Relaxed point defects in ZnBeS2 (Pna21)

Each is one defect in a periodic cell, named by the atoms that it adds and removes. Nearby atoms may have rearranged, and its site needn't be the most stable one. Unless it was free, the lattice is the bulk crystal's, which may come from another functional.

Li in place of one Be atom (Be15LiS32Zn16, charge +1), relaxed in r2SCAN:
64
Lattice="-6.2383 -7.2515 5.949 6.2383 -7.2515 5.949 -6.2383 7.2515 5.949" pbc="T T T"
S 0.613 -2.599 2.377
Be -0.504 -0.895 3.034
S -3.498 -2.857 5.071
S -0.395 -0.827 5.136
S -3.419 -6.233 5.195
S 2.33 -6.273 5.289
S -0.545 -4.577 5.345
S -3.744 1.017 5.291
Be 3.459 -4.677 5.928
Be -2.538 -4.541 5.943
Zn -2.547 -0.889 5.923
Be -5.761 0.906 5.942
Be -2.632 2.711 5.929
Be 0.384 -6.358 5.963
Zn 0.621 -2.703 6.034
Zn -5.431 -2.38 6.084
Zn -5.488 4.175 6.138
Li -5.357 -6.212 6.186
S 3.499 -4.432 8.037
S -2.76 2.82 8.035
S 0.385 -6.457 8.078
S -2.707 -4.424 8.063
S -5.873 0.79 8.055
S -2.557 -0.998 8.236
S 0.602 -9.874 8.308
S -2.509 -8.282 8.294
S 3.724 -8.266 8.282
S -5.827 -6.465 8.301
S -5.631 -2.636 8.302
S 0.57 -2.529 8.38
Be -0.557 -0.752 8.822
Be -3.591 -9.971 8.937
Be 2.632 -9.967 8.903
Be -0.498 -8.168 8.903
Zn 2.546 -6.357 8.917
Zn -6.844 -4.551 8.945
Zn -0.56 -4.502 8.899
Be -3.586 -2.727 8.922
Be -6.736 -0.926 8.935
Zn -3.732 0.896 8.915
Zn -3.653 -6.354 8.969
Zn -6.796 2.724 8.981
S -0.689 -0.127 10.908
S -0.865 -12.505 11.009
S -3.467 -10.128 11.049
S -0.432 -8.045 11.029
S -9.762 -2.812 11.035
S -3.488 -2.827 11.041
S -6.629 -0.848 11.041
S -0.619 -4.65 11.232
S -3.686 -6.238 11.278
S -6.855 -4.626 11.264
Be -5.726 -6.334 11.834
Zn -2.57 -8.175 11.928
Be -2.624 -4.53 11.917
Zn -5.653 -2.742 11.916
Zn -8.749 -0.909 11.929
Zn -2.691 -0.858 11.934
S -5.756 -6.432 13.93
S -2.676 -4.39 14.007
S -2.497 -8.308 14.221
Zn -6.812 -4.556 14.708
Zn -3.6 -6.35 14.834
Be -3.63 -9.963 14.857
